Relaxed structures: Fm-3m ErAs(100) on Fm-3m PbSe(110)

10 cells of ErAs(100) on 6 of PbSe(110), with [021] along [001]; the film is strained by +1.6% and −4.2% in the plane and +0.6% along its normal. The learned potential PET-MAD placed the film on the substrate, for up to three pairs of terminations. DFT then relaxed up to 6 Å on each side of the interface, with the rest of the substrate held and the rest of the film rigid, and the same atoms of each slab alone.

The interface (50 As, 50 Er, 66 Pb and 66 Se atoms), relaxed in r2SCAN+rVV10:
232
Lattice="0 12.2901 0 -13.0356 0 0 0 0 50.4" pbc="T T F"
Se -8.694 2.986 7.042
Se -4.348 2.986 7.042
Se -0.003 2.986 7.042
Se -8.694 9.132 7.042
Se -4.348 9.132 7.042
Se -0.003 9.132 7.042
Pb -13.034 0.197 7.079
Pb -8.689 0.197 7.079
Pb -4.343 0.197 7.079
Pb -13.034 6.342 7.079
Pb -8.689 6.342 7.079
Pb -4.343 6.342 7.079
Pb -10.866 3.083 8.985
Pb -6.52 3.083 8.985
Pb -2.175 3.083 8.985
Se -10.861 6.138 9.009
Se -6.516 6.138 9.009
Se -2.171 6.138 9.009
Pb -10.866 9.228 8.985
Pb -6.52 9.228 8.985
Pb -2.175 9.228 8.985
Se -10.861 12.283 9.009
Se -6.516 12.283 9.009
Se -2.171 12.283 9.009
Pb -13.034 0.026 11.393
Pb -8.689 0.026 11.393
Pb -4.344 0.026 11.393
Se -13.034 3.039 11.394
Se -8.688 3.039 11.394
Se -4.343 3.039 11.394
Pb -13.034 6.171 11.393
Pb -8.689 6.171 11.393
Pb -4.344 6.171 11.393
Se -13.034 9.184 11.394
Se -8.688 9.184 11.394
Se -4.343 9.184 11.394
Se -10.863 0 13.475
Se -6.518 0 13.475
Se -2.173 0 13.475
Pb -10.863 3.072 13.475
Pb -6.518 3.072 13.475
Pb -2.173 3.072 13.475
Se -10.863 6.145 13.475
Se -6.518 6.145 13.475
Se -2.173 6.145 13.475
Pb -10.863 9.217 13.475
Pb -6.518 9.217 13.475
Pb -2.173 9.217 13.475
Pb -8.69 0 15.648
Pb -4.345 0 15.648
Pb 0 0 15.648
Se -8.69 3.072 15.648
Se -4.345 3.072 15.648
Se 0 3.072 15.648
Pb -8.69 6.145 15.648
Pb -4.345 6.145 15.648
Pb 0 6.145 15.648
Se -8.69 9.217 15.648
Se -4.345 9.217 15.648
Se 0 9.217 15.648
Se -10.863 0 17.82
Se -6.518 0 17.82
Se -2.173 0 17.82
Pb -10.863 3.072 17.82
Pb -6.518 3.072 17.82
Pb -2.173 3.072 17.82
Se -10.863 6.145 17.82
Se -6.518 6.145 17.82
Se -2.173 6.145 17.82
Pb -10.863 9.217 17.82
Pb -6.518 9.217 17.82
Pb -2.173 9.217 17.82
Pb -8.69 0 19.993
Pb -4.345 0 19.993
Pb 0 0 19.993
Se -8.69 3.072 19.993
Se -4.345 3.072 19.993
Se 0 3.072 19.993
Pb -8.69 6.145 19.993
Pb -4.345 6.145 19.993
Pb 0 6.145 19.993
Se -8.69 9.217 19.993
Se -4.345 9.217 19.993
Se 0 9.217 19.993
Se -10.863 0 22.166
Se -6.518 0 22.166
Se -2.173 0 22.166
Pb -10.863 3.072 22.166
Pb -6.518 3.072 22.166
Pb -2.173 3.072 22.166
Se -10.863 6.145 22.166
Se -6.518 6.145 22.166
Se -2.173 6.145 22.166
Pb -10.863 9.217 22.166
Pb -6.518 9.217 22.166
Pb -2.173 9.217 22.166
Pb -8.669 0.019 24.275
Se -12.955 3.103 24.311
Se -8.573 3.053 24.3
Se -4.2 3.08 24.339
Pb -13.009 6.119 24.301
Pb -8.696 6.13 24.303
Pb -4.339 6.121 24.253
Se -8.786 9.188 24.299
Se -4.507 9.202 24.342
Se -0.125 9.238 24.295
Pb -4.35 12.281 24.31
Pb -0.02 12.253 24.271
Se -10.859 0.002 26.383
Pb -10.811 3.052 26.564
Pb -6.324 3.058 26.609
Se -6.604 6.144 26.594
Se -2.071 6.117 26.591
Pb -10.916 9.23 26.55
Pb -2.331 9.174 26.551
Se -6.411 12.281 26.598
Se -2.265 12.262 26.588
Pb -2.009 3.031 26.715
Se -10.86 6.146 26.677
Pb -6.686 9.216 26.656
Pb -8.746 0.026 28.488
Pb -12.98 12.234 28.486
Se -8.42 3.123 28.619
Pb -8.624 5.907 28.638
Pb -4.311 6.096 28.565
Pb -0.018 6.372 28.635
Se -4.608 9.145 28.643
Se -0.297 9.15 28.62
Se -12.634 2.795 28.746
Se -4.102 3.195 28.692
Se -9.135 9.483 28.749
Pb -4.321 12.103 28.702
Er -7.694 3.062 31.45
As -6.356 5.557 31.364
As -2.431 6.693 31.356
Er -1.093 9.19 31.438
As -8.981 0.559 31.488
Er -11.631 1.921 31.508
Er -3.762 4.194 31.532
Er -5.027 8.052 31.515
Er -10.195 10.331 31.496
As -12.852 11.696 31.488
As -5.105 1.749 31.618
As -10.271 4.357 31.575
As -11.553 7.893 31.573
As -3.692 10.5 31.624
As -1.207 3.062 31.697
As -7.581 9.186 31.696
Er -2.452 0.629 31.819
Er -12.874 5.468 31.787
Er -8.952 6.779 31.789
Er -6.352 11.627 31.829
Er -8.987 0.602 34.45
As -11.566 1.826 34.429
As -7.665 3.058 34.413
As -3.77 4.29 34.44
Er -6.336 5.506 34.422
Er -2.46 6.745 34.422
As -5.025 7.961 34.431
As -1.132 9.193 34.406
As -10.266 10.424 34.425
Er -12.847 11.649 34.448
As -2.435 0.59 34.541
Er -5.076 1.843 34.484
Er -1.146 3.056 34.505
Er -10.25 4.267 34.459
As -12.883 5.518 34.527
As -8.949 6.733 34.527
Er -11.582 7.984 34.458
Er -7.651 9.194 34.505
Er -3.721 10.408 34.487
As -6.362 11.661 34.544
As -8.96 0.595 37.338
Er -2.443 0.595 37.338
Er -11.568 1.824 37.338
As -5.05 1.824 37.338
Er -7.657 3.053 37.338
As -1.139 3.053 37.338
As -10.264 4.282 37.338
Er -3.746 4.282 37.338
Er -12.871 5.511 37.338
As -6.353 5.511 37.338
Er -8.96 6.74 37.338
As -2.443 6.74 37.338
As -11.568 7.969 37.338
Er -5.05 7.969 37.338
As -7.657 9.198 37.338
Er -1.139 9.198 37.338
Er -10.264 10.427 37.338
As -3.746 10.427 37.338
As -12.871 11.656 37.338
Er -6.353 11.656 37.338
As -2.443 0.596 40.236
As -11.568 1.825 40.236
As -7.657 3.054 40.236
As -3.747 4.283 40.236
As -12.872 5.512 40.236
As -8.961 6.741 40.236
As -5.05 7.97 40.236
As -1.14 9.199 40.236
As -10.265 10.428 40.236
As -6.354 11.657 40.236
Er -8.959 0.596 40.267
Er -5.048 1.825 40.267
Er -1.137 3.054 40.267
Er -10.262 4.283 40.267
Er -6.352 5.512 40.267
Er -2.441 6.741 40.267
Er -11.566 7.97 40.267
Er -7.655 9.199 40.267
Er -3.745 10.428 40.267
Er -12.87 11.657 40.267
Er -2.444 0.599 43.077
Er -11.568 1.828 43.077
Er -7.658 3.057 43.077
Er -3.747 4.286 43.077
Er -12.872 5.515 43.077
Er -8.961 6.744 43.077
Er -5.051 7.973 43.077
Er -1.14 9.202 43.077
Er -10.265 10.431 43.077
Er -6.354 11.66 43.077
As -8.96 0.598 43.237
As -5.049 1.827 43.237
As -1.138 3.056 43.237
As -10.263 4.285 43.237
As -6.352 5.514 43.237
As -2.442 6.743 43.237
As -11.567 7.972 43.237
As -7.656 9.201 43.237
As -3.745 10.43 43.237
As -12.87 11.659 43.237

The strained slab of Fm-3m ErAs(100) alone (50 As and 50 Er atoms), relaxed in r2SCAN+rVV10:
100
Lattice="0 12.2901 0 -13.0356 0 0 0 0 25.6" pbc="T T F"
As -8.966 0.592 6.987
As -5.056 1.82 6.987
As -1.145 3.05 6.987
As -10.27 4.279 6.987
As -6.359 5.508 6.987
As -2.448 6.736 6.987
As -11.573 7.965 6.987
As -7.663 9.194 6.987
As -3.752 10.424 6.987
As -12.877 11.652 6.987
Er -2.449 0.592 7.16
Er -11.573 1.821 7.16
Er -7.663 3.05 7.16
Er -3.752 4.279 7.16
Er -12.877 5.508 7.16
Er -8.966 6.737 7.16
Er -5.056 7.966 7.16
Er -1.145 9.195 7.16
Er -10.27 10.424 7.16
Er -6.359 11.653 7.16
Er -8.966 0.591 9.915
As -2.448 0.592 9.946
As -11.573 1.82 9.946
Er -5.056 1.82 9.915
As -7.662 3.05 9.946
Er -1.145 3.05 9.915
Er -10.27 4.279 9.915
As -3.752 4.279 9.946
As -12.877 5.508 9.946
Er -6.359 5.508 9.915
As -8.966 6.737 9.946
Er -2.448 6.736 9.915
Er -11.573 7.965 9.915
As -5.055 7.966 9.946
Er -7.663 9.194 9.915
As -1.145 9.195 9.946
As -10.27 10.424 9.946
Er -3.752 10.424 9.915
Er -12.877 11.652 9.915
As -6.359 11.653 9.946
As -8.966 0.591 12.8
Er -2.448 0.591 12.8
Er -11.573 1.82 12.8
As -5.055 1.82 12.8
Er -7.662 3.049 12.8
As -1.145 3.049 12.8
As -10.269 4.278 12.8
Er -3.752 4.278 12.8
Er -12.877 5.507 12.8
As -6.359 5.507 12.8
Er -8.966 6.736 12.8
As -2.448 6.736 12.8
As -11.573 7.965 12.8
Er -5.055 7.965 12.8
As -7.662 9.194 12.8
Er -1.145 9.194 12.8
Er -10.269 10.423 12.8
As -3.752 10.423 12.8
As -12.877 11.652 12.8
Er -6.359 11.652 12.8
Er -8.964 0.593 15.729
As -2.449 0.593 15.698
As -11.573 1.822 15.698
Er -5.054 1.822 15.729
As -7.663 3.051 15.698
Er -1.143 3.051 15.729
Er -10.268 4.28 15.729
As -3.752 4.28 15.698
As -12.877 5.509 15.698
Er -6.357 5.509 15.729
As -8.966 6.738 15.698
Er -2.446 6.738 15.729
Er -11.571 7.967 15.729
As -5.056 7.967 15.698
Er -7.661 9.196 15.729
As -1.145 9.196 15.698
As -10.27 10.425 15.698
Er -3.75 10.425 15.729
Er -12.875 11.654 15.729
As -6.359 11.654 15.698
Er -2.449 0.596 18.54
Er -11.574 1.825 18.54
Er -7.663 3.054 18.54
Er -3.753 4.282 18.54
Er -12.877 5.511 18.54
Er -8.967 6.74 18.54
Er -5.056 7.97 18.54
Er -1.145 9.198 18.54
Er -10.27 10.428 18.54
Er -6.36 11.656 18.54
As -8.965 0.594 18.7
As -5.054 1.823 18.7
As -1.144 3.052 18.7
As -10.268 4.281 18.7
As -6.358 5.51 18.7
As -2.447 6.739 18.7
As -11.572 7.968 18.7
As -7.661 9.197 18.7
As -3.751 10.426 18.7
As -12.876 11.655 18.7
